Relaxed structures from a DFT study of these cases:
- Ta on Ru's site in RuAl (Pm-3m)
- Ta on Al's site in RuAl (Pm-3m)

They can include metastable forms and reference structures, such as a clean host or a free molecule. Learned potentials proposed many of the starting structures, and made any amorphous part.

A periodic cell (Al108Ru107Ta), relaxed in r2SCAN:
216
Lattice="8.9509 8.9509 8.9509 -8.9509 8.9509 -8.9509 -8.9509 -8.9509 8.9509" pbc="T T T"
Al -7.351 7.351 -7.351
Ru -8.951 5.952 -5.952
Ru -5.952 8.951 -5.952
Ru -5.933 5.933 -5.933
Al -10.438 4.466 -4.466
Al -7.464 4.466 -4.466
Al -4.475 4.475 -4.475
Al -7.466 7.466 -4.486
Al -4.466 7.464 -4.466
Al -4.466 10.438 -4.466
Ru -11.933 2.98 -2.98
Ru -8.951 2.976 -2.976
Ru -5.968 2.98 -2.98
Ru -3.018 3.018 -3.018
Ru -8.951 5.969 -2.981
Ru -5.971 5.971 -2.982
Ru -2.98 5.968 -2.98
Ru -5.969 8.951 -2.981
Ru -2.976 8.951 -2.976
Ru -2.98 11.933 -2.98
Al -1.6 1.6 -1.6
Al -13.437 1.484 -1.484
Al -10.446 1.487 -1.487
Al -7.456 1.487 -1.487
Al -4.465 1.484 -1.484
Al -10.443 4.475 -1.492
Al -7.459 4.475 -1.492
Al -4.485 4.485 -1.487
Al -1.484 4.465 -1.484
Al -7.464 7.464 -1.495
Al -4.475 7.459 -1.492
Al -1.487 7.456 -1.487
Al -4.475 10.443 -1.492
Al -1.487 10.446 -1.487
Al -1.484 13.437 -1.484
Ru -15.075 0 0
Ru -11.943 0 0
Ru -8.951 0 0
Ru -5.959 0 0
Ru -2.827 0 0
Ta 0 0 0
Ru 0 2.827 0
Ru -11.932 2.982 0
Ru -8.951 2.984 0
Ru -5.97 2.982 0
Ru -2.999 2.999 0
Ru -8.951 5.967 0
Ru -5.975 5.975 0
Ru -2.982 5.97 0
Ru 0 5.959 0
Ru -5.967 8.951 0
Ru -2.984 8.951 0
Ru 0 8.951 0
Ru -2.982 11.932 0
Ru 0 11.943 0
Ru 0 15.075 0
Al -13.437 -1.484 1.484
Al -10.446 -1.487 1.487
Al -7.456 -1.487 1.487
Al -4.465 -1.484 1.484
Al -13.437 1.484 1.484
Al -10.446 1.487 1.487
Al -7.456 1.487 1.487
Al -4.465 1.484 1.484
Al -10.443 4.475 1.492
Al -7.459 4.475 1.492
Al -4.485 4.485 1.487
Al -1.484 4.465 1.484
Al 1.484 4.465 1.484
Al -7.464 7.464 1.495
Al -4.475 7.459 1.492
Al -1.487 7.456 1.487
Al 1.487 7.456 1.487
Al -4.475 10.443 1.492
Al -1.487 10.446 1.487
Al 1.487 10.446 1.487
Al -1.484 13.437 1.484
Al 1.484 13.437 1.484
Al -1.6 -1.6 1.6
Al -1.6 1.6 1.6
Al 1.6 1.6 1.6
Ru 0 0 2.827
Ru -11.933 -2.98 2.98
Ru -8.951 -2.976 2.976
Ru -5.968 -2.98 2.98
Ru -3.018 -3.018 3.018
Ru -11.932 0 2.982
Ru -8.951 0 2.984
Ru -5.97 0 2.982
Ru -2.999 0 2.999
Ru -11.933 2.98 2.98
Ru -8.951 2.976 2.976
Ru -5.968 2.98 2.98
Ru -3.018 3.018 3.018
Ru 0 2.999 2.999
Ru 3.018 3.018 3.018
Ru -8.951 5.969 2.981
Ru -5.971 5.971 2.982
Ru -2.98 5.968 2.98
Ru 0 5.97 2.982
Ru 2.98 5.968 2.98
Ru -5.969 8.951 2.981
Ru -2.976 8.951 2.976
Ru 0 8.951 2.984
Ru 2.976 8.951 2.976
Ru -2.98 11.933 2.98
Ru 0 11.932 2.982
Ru 2.98 11.933 2.98
Al -10.438 -4.466 4.466
Al -7.464 -4.466 4.466
Al -4.475 -4.475 4.475
Al -10.443 -1.492 4.475
Al -7.459 -1.492 4.475
Al -4.485 -1.487 4.485
Al -1.484 -1.484 4.465
Al -10.443 1.492 4.475
Al -7.459 1.492 4.475
Al -4.485 1.487 4.485
Al -1.484 1.484 4.465
Al 1.484 1.484 4.465
Al -10.438 4.466 4.466
Al -7.464 4.466 4.466
Al -4.475 4.475 4.475
Al -1.487 4.485 4.485
Al 1.487 4.485 4.485
Al 4.475 4.475 4.475
Al -7.466 7.466 4.486
Al -4.466 7.464 4.466
Al -1.492 7.459 4.475
Al 1.492 7.459 4.475
Al 4.466 7.464 4.466
Al -4.466 10.438 4.466
Al -1.492 10.443 4.475
Al 1.492 10.443 4.475
Al 4.466 10.438 4.466
Ru -5.933 -5.933 5.933
Ru -5.933 5.933 5.933
Ru 5.933 5.933 5.933
Ru -8.951 -5.952 5.952
Ru -8.951 -2.981 5.969
Ru -5.971 -2.982 5.971
Ru -2.98 -2.98 5.968
Ru -8.951 0 5.967
Ru -5.975 0 5.975
Ru -2.982 0 5.97
Ru 0 0 5.959
Ru -8.951 2.981 5.969
Ru -5.971 2.982 5.971
Ru -2.98 2.98 5.968
Ru 0 2.982 5.97
Ru 2.98 2.98 5.968
Ru -8.951 5.952 5.952
Ru -2.982 5.971 5.971
Ru 0 5.975 5.975
Ru 2.982 5.971 5.971
Ru -5.952 8.951 5.952
Ru -2.981 8.951 5.969
Ru 0 8.951 5.967
Ru 2.981 8.951 5.969
Ru 5.952 8.951 5.952
Al -7.351 -7.351 7.351
Al -7.351 7.351 7.351
Al 7.351 7.351 7.351
Al -7.466 -4.486 7.466
Al -4.466 -4.466 7.464
Al -7.464 -1.495 7.464
Al -4.475 -1.492 7.459
Al -1.487 -1.487 7.456
Al -7.464 1.495 7.464
Al -4.475 1.492 7.459
Al -1.487 1.487 7.456
Al 1.487 1.487 7.456
Al -7.466 4.486 7.466
Al -4.466 4.466 7.464
Al -1.492 4.475 7.459
Al 1.492 4.475 7.459
Al 4.466 4.466 7.464
Al -4.486 7.466 7.466
Al -1.495 7.464 7.464
Al 1.495 7.464 7.464
Al 4.486 7.466 7.466
Ru -5.952 -5.952 8.951
Ru -5.969 -2.981 8.951
Ru -2.976 -2.976 8.951
Ru -5.967 0 8.951
Ru -2.984 0 8.951
Ru 0 0 8.951
Ru -5.969 2.981 8.951
Ru -2.976 2.976 8.951
Ru 0 2.984 8.951
Ru 2.976 2.976 8.951
Ru -5.952 5.952 8.951
Ru -2.981 5.969 8.951
Ru 0 5.967 8.951
Ru 2.981 5.969 8.951
Ru 5.952 5.952 8.951
Al -4.466 -4.466 10.438
Al -4.475 -1.492 10.443
Al -1.487 -1.487 10.446
Al -4.475 1.492 10.443
Al -1.487 1.487 10.446
Al 1.487 1.487 10.446
Al -4.466 4.466 10.438
Al -1.492 4.475 10.443
Al 1.492 4.475 10.443
Al 4.466 4.466 10.438
Ru -2.98 -2.98 11.933
Ru -2.982 0 11.932
Ru 0 0 11.943
Ru -2.98 2.98 11.933
Ru 0 2.982 11.932
Ru 2.98 2.98 11.933
Al -1.484 -1.484 13.437
Al -1.484 1.484 13.437
Al 1.484 1.484 13.437
Ru 0 0 15.075

A periodic cell (Al107Ru108Ta), relaxed in r2SCAN:
216
Lattice="8.9509 8.9509 8.9509 -8.9509 8.9509 -8.9509 -8.9509 -8.9509 8.9509" pbc="T T T"
Ru -8.953 5.969 -5.965
Ru -5.965 5.969 -5.965
Ru -5.944 8.928 -5.944
Al -10.441 4.475 -4.477
Al -7.459 4.476 -4.476
Al -4.477 4.475 -4.477
Al -7.459 7.446 -4.463
Al -4.458 7.442 -4.458
Al -4.463 10.443 -4.463
Ru -8.95 2.983 -2.984
Ru -5.968 2.983 -2.984
Ru -8.951 5.962 -2.979
Ru -5.967 5.962 -2.979
Ru -2.984 5.967 -2.984
Ru -5.965 8.949 -2.985
Ru -2.979 8.951 -2.979
Ru -2.979 11.935 -2.979
Al -10.444 1.492 -1.491
Al -7.459 1.492 -1.492
Al -4.475 1.492 -1.491
Al -10.442 4.474 -1.49
Al -7.459 4.473 -1.489
Al -4.476 4.474 -1.49
Al -1.509 4.493 -1.509
Al -7.459 7.46 -1.493
Al -4.477 7.461 -1.492
Al -1.49 7.459 -1.49
Al -4.476 10.443 -1.493
Al -1.489 10.443 -1.489
Al -1.49 13.426 -1.49
Ru -8.951 0.001 0.001
Ru -5.968 0.001 0.001
Ru -11.936 2.986 -0.002
Ru -8.951 2.983 0.001
Ru -5.968 2.983 0.001
Ru -2.982 2.986 -0.002
Ru -0.023 3.007 -0.023
Ru -8.95 5.967 0.001
Ru -5.968 5.967 0.001
Ru -2.988 5.972 0
Ru -0.002 5.966 -0.002
Ru -5.968 8.952 0
Ru -2.984 8.952 0.001
Ru 0.001 8.951 0.001
Ru -2.984 11.934 0.001
Ru 0.001 11.934 0.001
Ru -0.002 14.92 -0.002
Al -10.444 -1.491 1.492
Al -7.459 -1.492 1.492
Al -4.475 -1.491 1.492
Al -13.414 1.492 1.492
Al -10.444 1.492 1.492
Al -7.459 1.492 1.492
Al -4.474 1.492 1.492
Al -1.505 1.492 1.492
Ta 1.492 1.492 1.492
Al -10.444 4.475 1.492
Al -7.459 4.476 1.492
Al -4.475 4.475 1.492
Al -1.504 4.488 1.492
Al 1.492 4.488 1.492
Al -7.459 7.459 1.492
Al -4.478 7.462 1.492
Al -1.491 7.458 1.492
Al 1.492 7.458 1.492
Al -4.475 10.443 1.492
Al -1.492 10.443 1.492
Al 1.492 10.443 1.492
Al -1.491 13.427 1.492
Al 1.492 13.428 1.492
Al 1.492 16.397 1.492
Ru -8.95 -2.984 2.983
Ru -5.968 -2.984 2.983
Ru -11.936 -0.002 2.986
Ru -8.951 0.001 2.983
Ru -5.968 0.001 2.983
Ru -2.982 -0.002 2.986
Ru -0.023 -0.023 3.007
Ru -11.936 2.986 2.986
Ru -8.951 2.983 2.983
Ru -5.968 2.983 2.983
Ru -2.982 2.986 2.986
Ru -0.023 3.007 3.007
Ru 3.007 3.007 3.007
Ru -8.95 5.967 2.983
Ru -5.968 5.967 2.983
Ru -2.988 5.972 2.984
Ru -0.002 5.966 2.986
Ru 2.986 5.966 2.986
Ru -5.968 8.952 2.983
Ru -2.984 8.952 2.983
Ru 0.001 8.951 2.983
Ru 2.983 8.951 2.983
Ru -2.984 11.934 2.983
Ru 0.001 11.934 2.983
Ru 2.983 11.934 2.983
Al -10.441 -4.477 4.475
Al -7.459 -4.476 4.476
Al -4.477 -4.477 4.475
Al -10.442 -1.49 4.474
Al -7.459 -1.489 4.473
Al -4.476 -1.49 4.474
Al -1.509 -1.509 4.493
Al -10.444 1.492 4.475
Al -7.459 1.492 4.476
Al -4.475 1.492 4.475
Al -1.504 1.492 4.488
Al 1.492 1.492 4.488
Al -10.442 4.474 4.474
Al -7.459 4.473 4.473
Al -4.476 4.474 4.474
Al -1.509 4.493 4.493
Al 1.492 4.488 4.488
Al 4.493 4.493 4.493
Al -7.459 7.46 4.476
Al -4.477 7.461 4.475
Al -1.49 7.459 4.474
Al 1.492 7.458 4.475
Al 4.474 7.459 4.474
Al -4.476 10.443 4.476
Al -1.489 10.443 4.473
Al 1.492 10.443 4.476
Al 4.473 10.443 4.473
Ru -8.953 -5.965 5.969
Ru -5.965 -5.965 5.969
Ru -8.951 -2.979 5.962
Ru -5.967 -2.979 5.962
Ru -2.984 -2.984 5.967
Ru -8.95 0.001 5.967
Ru -5.968 0.001 5.967
Ru -2.988 0 5.972
Ru -0.002 -0.002 5.966
Ru -8.95 2.983 5.967
Ru -5.968 2.983 5.967
Ru -2.988 2.984 5.972
Ru -0.002 2.986 5.966
Ru 2.986 2.986 5.966
Ru -8.951 5.962 5.962
Ru -5.967 5.962 5.962
Ru -2.984 5.967 5.967
Ru 0 5.972 5.972
Ru 2.984 5.972 5.972
Ru 5.967 5.967 5.967
Ru -5.965 8.949 5.969
Ru -2.979 8.951 5.962
Ru 0.001 8.952 5.967
Ru 2.983 8.952 5.967
Ru 5.962 8.951 5.962
Ru -2.979 11.935 5.962
Ru 5.962 11.935 5.962
Al -7.459 -4.463 7.446
Al -4.458 -4.458 7.442
Al -7.459 7.446 7.446
Al -4.458 7.442 7.442
Al 7.442 7.442 7.442
Al -4.463 10.443 7.446
Al 7.446 10.443 7.446
Al -7.459 -1.493 7.46
Al -4.477 -1.492 7.461
Al -1.49 -1.49 7.459
Al -7.459 1.492 7.459
Al -4.478 1.492 7.462
Al -1.491 1.492 7.458
Al 1.492 1.492 7.458
Al -7.459 4.476 7.46
Al -4.477 4.475 7.461
Al -1.49 4.474 7.459
Al 1.492 4.475 7.458
Al 4.474 4.474 7.459
Al -1.492 7.461 7.461
Al 1.492 7.462 7.462
Al 4.475 7.461 7.461
Ru -5.944 -5.944 8.928
Ru -5.965 -2.985 8.949
Ru -5.965 5.969 8.949
Ru -5.944 8.928 8.928
Ru -2.985 8.949 8.949
Ru 5.969 8.949 8.949
Ru 8.928 8.928 8.928
Ru -2.979 -2.979 8.951
Ru -5.968 0 8.952
Ru -2.984 0.001 8.952
Ru 0.001 0.001 8.951
Ru -5.968 2.983 8.952
Ru -2.984 2.983 8.952
Ru 0.001 2.983 8.951
Ru 2.983 2.983 8.951
Ru -2.979 5.962 8.951
Ru 0.001 5.967 8.952
Ru 2.983 5.967 8.952
Ru 5.962 5.962 8.951
Al -4.463 -4.463 10.443
Al -4.476 -1.493 10.443
Al -1.489 -1.489 10.443
Al -4.475 1.492 10.443
Al -1.492 1.492 10.443
Al 1.492 1.492 10.443
Al -4.476 4.476 10.443
Al -1.489 4.473 10.443
Al 1.492 4.476 10.443
Al 4.473 4.473 10.443
Al -4.463 7.446 10.443
Al 7.446 7.446 10.443
Ru -2.979 -2.979 11.935
Ru -2.984 0.001 11.934
Ru 0.001 0.001 11.934
Ru -2.984 2.983 11.934
Ru 0.001 2.983 11.934
Ru 2.983 2.983 11.934
Ru -2.979 5.962 11.935
Ru 5.962 5.962 11.935
Al -1.49 -1.49 13.426
Al -1.491 1.492 13.427
Al 1.492 1.492 13.428
Ru -0.002 -0.002 14.92
Al 1.492 1.492 16.397
